Relaxed point defects in Hf3TiO8 (P-1)

Each is one defect in a periodic cell, named by the atoms that it adds and removes. Nearby atoms may have rearranged, and its site needn't be the most stable one. Unless it was free, the lattice is the bulk crystal's, which may come from another functional.

Ti in place of one Hf atom (Hf23O64Ti9, charge -2, atomic moments summing to 1.8 μB), loosely relaxed in r2SCAN:
96
Lattice="1.7164 -10.3785 -0.0074 -9.2295 -5.2284 0.0051 0.9972 -5.0406 -10.205" pbc="T T T"
Hf -3.192 -16.956 -9.98
Hf -4.045 -11.768 -9.978
Hf 1.003 -11.756 -9.989
Hf 0.143 -6.561 -9.98
O -4.798 -13.663 -9.335
O 0.249 -13.647 -9.344
O -5.66 -8.48 -9.347
O -0.619 -8.455 -9.343
O -7.166 -15.359 -8.974
O -2.116 -15.33 -8.962
O -8.021 -10.168 -8.975
O -2.981 -10.139 -8.972
O -6.677 -17.938 -8.868
O -7.548 -12.748 -8.859
O -2.491 -12.713 -8.855
O -3.357 -7.526 -8.848
O -4.438 -16.303 -8.5
O -5.307 -11.089 -8.501
O -0.264 -11.075 -8.518
O -1.122 -5.888 -8.503
Hf -3.67 -14.429 -7.859
Hf 1.418 -14.382 -7.85
Hf -4.53 -9.222 -7.859
Hf 0.538 -9.199 -7.869
Ti -6.028 -16.595 -7.397
Ti -1.815 -11.352 -7.426
Ti -6.869 -11.34 -7.395
Ti -2.671 -6.157 -7.421
O -0.312 -14.75 -6.768
O -1.174 -9.562 -6.764
O -5.352 -14.794 -6.733
O -6.25 -9.571 -6.738
O -2.565 -15.676 -6.362
O -3.094 -13.075 -6.384
O 1.979 -13.027 -6.389
O -3.427 -10.474 -6.369
O 1.599 -10.439 -6.364
O -3.953 -7.888 -6.375
O 1.092 -7.85 -6.384
O 0.755 -5.25 -6.377
O -0.785 -12.136 -6.051
O -4.994 -17.372 -6.004
O -5.822 -12.162 -6.013
O -1.648 -6.937 -6.035
Hf -6.594 -14.03 -5.309
Hf -1.555 -14.021 -5.313
Ti -7.419 -8.822 -5.328
Hf -2.406 -8.825 -5.31
Hf -4.108 -11.819 -4.906
Hf 0.956 -11.823 -4.915
Hf -4.994 -6.657 -4.901
Hf 0.096 -6.581 -4.914
O -4.871 -13.706 -4.158
O -5.769 -8.533 -4.17
O -0.687 -8.485 -4.173
O -1.562 -3.305 -4.187
O -8.115 -10.176 -3.87
O -3.074 -10.176 -3.853
O -7.27 -15.386 -3.844
O -7.613 -12.781 -3.825
O -2.568 -12.77 -3.831
O -8.501 -7.621 -3.796
O -3.448 -7.59 -3.819
O -3.962 -4.988 -3.843
O -0.298 -11.059 -3.461
O -1.16 -5.857 -3.476
O -5.326 -11.08 -3.438
O -6.206 -5.901 -3.437
Ti -3.841 -14.49 -2.788
Ti -4.713 -9.277 -2.815
Ti 0.343 -9.276 -2.803
Ti -0.463 -4.064 -2.836
Hf -7.044 -11.427 -2.353
Hf -2.85 -6.223 -2.351
Hf -2.002 -11.424 -2.349
Hf -7.913 -6.272 -2.34
O -5.392 -14.761 -1.707
O -6.256 -9.561 -1.697
O -1.202 -9.543 -1.71
O -2.055 -4.35 -1.717
O -3.162 -13.127 -1.368
O -4.013 -7.927 -1.355
O 1.021 -7.911 -1.369
O 0.17 -2.719 -1.35
O 1.5 -10.483 -1.253
O 0.645 -5.29 -1.253
O -3.524 -10.506 -1.23
O -4.393 -5.313 -1.243
O -5.904 -12.191 -0.873
O -0.86 -12.167 -0.87
O -6.76 -6.997 -0.854
O -1.712 -6.981 -0.873
Hf -6.662 -14.086 -0.234
Hf -7.517 -8.897 -0.218
Hf -2.468 -8.877 -0.223
Hf -3.318 -3.689 -0.238

Ti in place of one Hf atom (Hf23O64Ti9, charge -1, atomic moments summing to 0.9 μB), loosely relaxed in r2SCAN:
96
Lattice="1.7164 -10.3785 -0.0074 -9.2295 -5.2284 0.0051 0.9972 -5.0406 -10.205" pbc="T T T"
Hf -3.191 -16.954 -9.983
Hf -4.045 -11.766 -9.978
Hf 1.002 -11.752 -9.997
Hf 0.144 -6.56 -9.983
O -4.799 -13.662 -9.329
O 0.252 -13.645 -9.343
O -5.659 -8.476 -9.343
O -0.617 -8.452 -9.34
O -7.173 -15.357 -8.977
O -2.127 -15.327 -8.959
O -8.028 -10.162 -8.976
O -2.987 -10.134 -8.969
O -6.682 -17.923 -8.847
O -7.546 -12.736 -8.846
O -2.491 -12.703 -8.839
O -3.357 -7.513 -8.835
O -4.456 -16.307 -8.49
O -5.315 -11.09 -8.492
O -0.276 -11.076 -8.513
O -1.129 -5.887 -8.499
Hf -3.666 -14.421 -7.857
Hf -4.533 -9.221 -7.854
Hf 0.537 -9.196 -7.871
Hf 1.415 -14.383 -7.848
Ti -6.007 -16.603 -7.392
Ti -6.864 -11.355 -7.395
Ti -1.803 -11.355 -7.42
Ti -2.661 -6.162 -7.417
O -0.311 -14.759 -6.76
O -1.166 -9.574 -6.753
O -5.345 -14.811 -6.726
O -6.247 -9.578 -6.728
O -2.559 -15.684 -6.363
O -3.092 -13.081 -6.377
O 1.983 -13.043 -6.376
O -3.415 -10.484 -6.371
O 1.617 -10.462 -6.376
O -3.952 -7.895 -6.368
O 1.094 -7.865 -6.378
O 0.767 -5.265 -6.383
O -0.781 -12.141 -6.061
O -4.989 -17.375 -6.017
O -5.818 -12.172 -6.026
O -1.642 -6.946 -6.048
Hf -6.595 -14.036 -5.307
Hf -1.56 -14.028 -5.308
Ti -7.426 -8.837 -5.336
Hf -2.412 -8.831 -5.307
Hf -4.107 -11.817 -4.904
Hf 0.962 -11.824 -4.91
Hf -4.987 -6.659 -4.896
Hf 0.102 -6.582 -4.914
O -5.774 -8.526 -4.166
O -0.691 -8.479 -4.162
O -1.566 -3.299 -4.172
O -4.874 -13.704 -4.15
O -8.119 -10.173 -3.873
O -3.079 -10.173 -3.851
O -7.274 -15.386 -3.846
O -7.615 -12.784 -3.822
O -2.568 -12.769 -3.832
O -8.505 -7.628 -3.791
O -3.446 -7.588 -3.816
O -3.969 -4.987 -3.839
O -0.3 -11.048 -3.466
O -1.158 -5.85 -3.478
O -5.331 -11.075 -3.443
O -6.212 -5.892 -3.443
Ti -3.851 -14.488 -2.787
Ti -4.72 -9.274 -2.818
Ti 0.334 -9.273 -2.802
Ti -0.466 -4.061 -2.838
Hf -7.041 -11.426 -2.351
Hf -2.005 -11.425 -2.351
Hf -7.911 -6.275 -2.34
Hf -2.849 -6.225 -2.345
O -5.385 -14.759 -1.703
O -6.253 -9.56 -1.693
O -1.195 -9.541 -1.71
O -2.048 -4.349 -1.717
O -3.164 -13.13 -1.367
O 1.021 -7.914 -1.365
O 1.505 -10.48 -1.257
O -4.016 -7.928 -1.35
O 0.643 -5.287 -1.262
O 0.166 -2.721 -1.35
O -3.516 -10.508 -1.228
O -4.39 -5.311 -1.242
O -5.908 -12.187 -0.865
O -0.862 -12.166 -0.868
O -1.713 -6.981 -0.869
O -6.764 -6.994 -0.848
Hf -6.659 -14.084 -0.229
Hf -7.514 -8.897 -0.217
Hf -2.471 -8.875 -0.221
Hf -3.315 -3.69 -0.235

Ti in place of one Hf atom (Hf23O64Ti9, charge +2), loosely relaxed in r2SCAN:
96
Lattice="1.7164 -10.3785 -0.0074 -9.2295 -5.2284 0.0051 0.9972 -5.0406 -10.205" pbc="T T T"
Ti -6.535 -13.617 -10.098
Hf -3.181 -16.97 -10.008
Hf 1.001 -11.757 -9.955
Hf -4.003 -11.735 -9.993
Hf 0.114 -6.531 -10.003
O -4.836 -13.667 -9.369
O 0.262 -13.631 -9.346
O -5.661 -8.457 -9.32
O -0.629 -8.411 -9.319
O -7.26 -15.237 -9.141
O -2.116 -15.337 -9.005
O -8.032 -10.136 -8.972
O -2.967 -10.139 -8.965
O -2.512 -12.724 -8.874
O -6.683 -17.87 -8.812
O -7.542 -12.664 -8.787
O -3.351 -7.52 -8.84
O -4.453 -16.283 -8.523
O -5.309 -11.09 -8.519
O -0.28 -11.098 -8.515
O -1.147 -5.859 -8.506
Hf -3.629 -14.427 -7.866
Hf -4.492 -9.2 -7.868
Hf 0.513 -9.211 -7.889
Hf 1.399 -14.38 -7.849
Ti -5.937 -16.591 -7.39
Ti -1.82 -11.374 -7.416
Ti -6.814 -11.316 -7.37
Ti -2.657 -6.143 -7.441
O -5.331 -14.791 -6.77
O -0.315 -14.756 -6.758
O -1.155 -9.605 -6.773
O -6.164 -9.598 -6.701
O -2.574 -15.656 -6.384
O -3.099 -13.057 -6.395
O -3.407 -10.484 -6.371
O 1.66 -10.505 -6.435
O -3.948 -7.881 -6.357
O 1.096 -7.912 -6.376
O 0.796 -5.283 -6.394
O 1.991 -13.092 -6.335
O -0.777 -12.141 -6.067
O -1.624 -6.948 -6.076
O -4.941 -17.362 -6.023
O -5.832 -12.16 -6.021
Hf -2.357 -8.813 -5.377
Hf -6.596 -14.087 -5.331
Hf -1.567 -14.014 -5.312
Hf -7.426 -8.879 -5.258
Hf -4.111 -11.817 -4.905
Hf 0.949 -11.822 -4.932
Hf -4.948 -6.624 -4.888
Hf 0.093 -6.629 -4.936
O -0.695 -8.488 -4.164
O -1.571 -3.288 -4.169
O -4.91 -13.662 -4.114
O -5.719 -8.487 -4.023
O -7.261 -15.443 -3.877
O -7.621 -12.882 -3.859
O -2.576 -12.745 -3.855
O -8.077 -10.268 -3.89
O -3.03 -10.145 -3.886
O -8.506 -7.68 -3.759
O -3.389 -7.61 -3.814
O -3.956 -4.992 -3.843
O -0.297 -11.062 -3.469
O -6.224 -5.879 -3.457
O -1.147 -5.817 -3.497
O -5.301 -10.944 -3.376
Ti -4.388 -9.201 -2.905
Ti -3.879 -14.509 -2.78
Ti 0.337 -9.304 -2.81
Ti -0.5 -4.035 -2.831
Hf -6.98 -11.615 -2.446
Hf -1.986 -11.45 -2.353
Hf -2.809 -6.193 -2.357
Hf -7.923 -6.303 -2.317
O -5.367 -14.81 -1.663
O -1.197 -9.552 -1.719
O -2.017 -4.33 -1.709
O 0.613 -5.358 -1.467
O -3.155 -13.129 -1.37
O -7.315 -9.856 -1.355
O -4.026 -7.956 -1.394
O 1.041 -7.932 -1.368
O -3.558 -10.463 -1.306
O 1.506 -10.479 -1.272
O -4.358 -5.318 -1.241
O 0.168 -2.705 -1.248
O -5.864 -12.219 -0.911
O -0.877 -12.152 -0.86
O -6.717 -7.068 -0.869
O -1.689 -6.974 -0.884
Hf -6.652 -14.092 -0.217
Hf -2.438 -8.879 -0.227
Hf -3.311 -3.678 -0.218

Ti in place of one Hf atom (Hf47O128Ti17), relaxed in r2SCAN:
192
Lattice="-8.3713 -10.4177 0.0014 -9.9486 0.1095 -10.1925 10.2267 0.1878 -10.21" pbc="T T T"
O -7.882 -10.02 -19.155
O -3.697 -4.811 -19.163
O -6.033 -5.766 -18.698
O -1.844 -0.551 -18.697
Hf -5.227 -3.883 -18.059
Hf -9.408 -9.086 -18.045
Ti -7.563 -6.032 -17.607
Ti -2.516 -6.015 -17.622
Ti 1.658 -0.812 -17.617
O -1.885 -4.239 -16.95
O -6.075 -9.447 -16.937
O -3.815 -7.737 -16.567
O -4.135 -5.146 -16.56
O -4.666 -2.546 -16.574
O 0.374 -2.531 -16.577
O 0.055 0.066 -16.557
O -8.843 -7.758 -16.537
O -1.498 -6.805 -16.252
O 2.688 -1.596 -16.253
O -6.538 -6.819 -16.239
O -2.357 -1.614 -16.248
Hf -7.31 -8.695 -15.481
Hf -2.276 -8.681 -15.503
Hf -3.137 -3.496 -15.5
Hf 1.909 -3.473 -15.511
Hf -9.824 -6.486 -15.052
Hf -4.83 -6.485 -15.093
Hf -5.672 -1.287 -15.103
Hf -0.639 -1.269 -15.097
O -5.585 -8.367 -14.353
O -6.45 -3.172 -14.351
O -1.414 -3.156 -14.355
O -10.608 -8.37 -14.338
O -13.044 -10.053 -14.034
O -8.006 -10.024 -14.028
O -2.961 -10.021 -14.04
O -3.283 -7.427 -14.028
O -8.866 -4.83 -14.032
O -3.849 -4.84 -14.036
O 1.221 -4.811 -14.046
O -4.137 -2.231 -14.037
O 0.9 -2.214 -14.036
O -8.28 -7.379 -13.945
O -11.12 -5.748 -13.654
O -1.028 -5.717 -13.66
O -6.923 -0.543 -13.653
O 3.164 -0.509 -13.659
O -6.112 -5.751 -13.629
O -1.88 -0.53 -13.648
Ti -14.657 -9.187 -12.979
Ti -9.607 -9.159 -12.958
Ti -4.569 -9.153 -12.983
Ti -10.458 -3.986 -12.996
Ti -5.441 -3.973 -12.985
Ti -0.389 -3.941 -12.99
Ti -7.702 -6.103 -12.516
Hf -2.722 -6.096 -12.543
Hf 2.323 -6.076 -12.549
Hf -3.579 -0.906 -12.543
Hf 1.468 -0.891 -12.547
Hf 6.51 -0.866 -12.549
O -11.154 -9.444 -11.894
O -6.102 -9.424 -11.899
O -1.058 -9.399 -11.906
O -6.97 -4.273 -11.918
O -1.923 -4.213 -11.906
O 3.127 -4.193 -11.909
O -13.972 -7.832 -11.554
O -3.887 -7.79 -11.563
O 1.163 -7.778 -11.567
O -9.778 -2.649 -11.553
O -4.749 -2.61 -11.565
O 0.304 -2.59 -11.567
O 5.349 -2.563 -11.572
O -8.944 -7.849 -11.538
O -9.219 -5.247 -11.487
O -4.262 -5.17 -11.447
O 0.79 -5.151 -11.445
O -5.116 0.02 -11.437
O -0.064 0.028 -11.441
O 4.978 0.064 -11.445
O -11.666 -6.878 -11.056
O -6.661 -6.831 -11.141
O -1.581 -6.835 -11.062
O 3.46 -6.816 -11.065
O -7.476 -1.685 -11.072
O -2.443 -1.65 -11.057
O 2.606 -1.63 -11.066
O 7.652 -1.607 -11.069
Hf -12.42 -8.772 -10.411
Hf -7.391 -8.758 -10.433
Hf -2.327 -8.728 -10.421
Hf 2.715 -8.714 -10.424
Hf -8.224 -3.588 -10.433
Hf -3.193 -3.543 -10.422
Hf 1.857 -3.525 -10.423
Hf 6.904 -3.503 -10.432
Hf -14.99 -6.625 -9.973
Hf -9.929 -6.614 -10.004
Hf -4.905 -6.576 -9.993
Hf 0.142 -6.568 -9.983
Hf -10.801 -1.418 -9.97
Hf -5.765 -1.4 -9.982
Hf -0.719 -1.383 -9.981
Hf 4.328 -1.356 -9.988
O -5.665 -8.454 -9.36
O -6.507 -3.299 -9.351
O -15.741 -8.521 -9.33
O -10.697 -8.501 -9.337
O -0.607 -8.462 -9.339
O -11.558 -3.306 -9.328
O -1.467 -3.276 -9.344
O 3.58 -3.251 -9.346
O -13.071 -10.19 -8.952
O -8.026 -10.167 -8.968
O -2.981 -10.141 -8.964
O -8.893 -4.981 -8.98
O -3.843 -4.963 -8.971
O 1.209 -4.943 -8.964
O -13.441 -7.564 -8.827
O -8.387 -7.542 -8.841
O -3.362 -7.514 -8.849
O 1.693 -7.505 -8.83
O -9.251 -2.357 -8.833
O -4.21 -2.335 -8.838
O 0.837 -2.315 -8.841
O 5.881 -2.29 -8.846
O -11.215 -5.938 -8.499
O -6.186 -5.911 -8.527
O -1.127 -5.899 -8.499
O -7.037 -0.726 -8.495
O -1.988 -0.707 -8.498
O 3.054 -0.674 -8.511
Hf -9.556 -9.237 -7.859
Hf -4.516 -9.207 -7.871
Hf -10.413 -4.056 -7.857
Hf -5.368 -4.032 -7.865
Hf -0.323 -4.014 -7.86
Hf -14.603 -9.259 -7.847
Ti -7.705 -6.19 -7.417
Ti -2.651 -6.171 -7.403
Ti -3.52 -0.975 -7.414
Ti 1.526 -0.954 -7.419
Ti 6.571 -0.934 -7.422
O -6.209 -9.589 -6.755
O -7.069 -4.41 -6.755
O -2.025 -4.387 -6.751
O 3.025 -4.366 -6.752
O -11.253 -9.616 -6.743
O -1.156 -9.575 -6.745
O -8.99 -7.904 -6.373
O -3.933 -7.883 -6.378
O -9.311 -5.316 -6.367
O -4.273 -5.293 -6.367
O 0.779 -5.272 -6.364
O -4.808 -2.698 -6.374
O 0.239 -2.676 -6.375
O -5.13 -0.103 -6.359
O -0.083 -0.082 -6.367
O 4.962 -0.055 -6.373
O -6.675 -6.971 -6.056
O 2.551 -1.734 -6.054
O -1.622 -6.942 -6.037
O -2.496 -1.761 -6.048
Hf -7.456 -8.849 -5.301
Hf -2.396 -8.82 -5.299
Hf -3.271 -3.64 -5.301
Hf 1.777 -3.622 -5.299
Hf -10.003 -6.65 -4.899
Hf -4.955 -6.631 -4.902
Hf -5.815 -1.443 -4.898
Hf -0.773 -1.419 -4.903
O -5.733 -8.51 -4.156
O -6.594 -3.323 -4.154
O -1.548 -3.299 -4.156
O -10.777 -8.529 -4.15
O -8.144 -10.185 -3.838
O -8.467 -7.593 -3.828
O -3.42 -7.573 -3.83
O -3.958 -4.979 -3.839
O -4.282 -2.386 -3.827
O 0.761 -2.357 -3.833
O -6.206 -5.886 -3.455
O -2.021 -0.674 -3.454
Ti -9.753 -9.317 -2.784
Ti -5.568 -4.108 -2.787
Hf -2.859 -6.24 -2.338
Hf 1.33 -1.037 -2.346
O -6.24 -9.571 -1.699
O -2.042 -4.371 -1.689
O -4.393 -5.314 -1.241
O -0.201 -0.117 -1.239
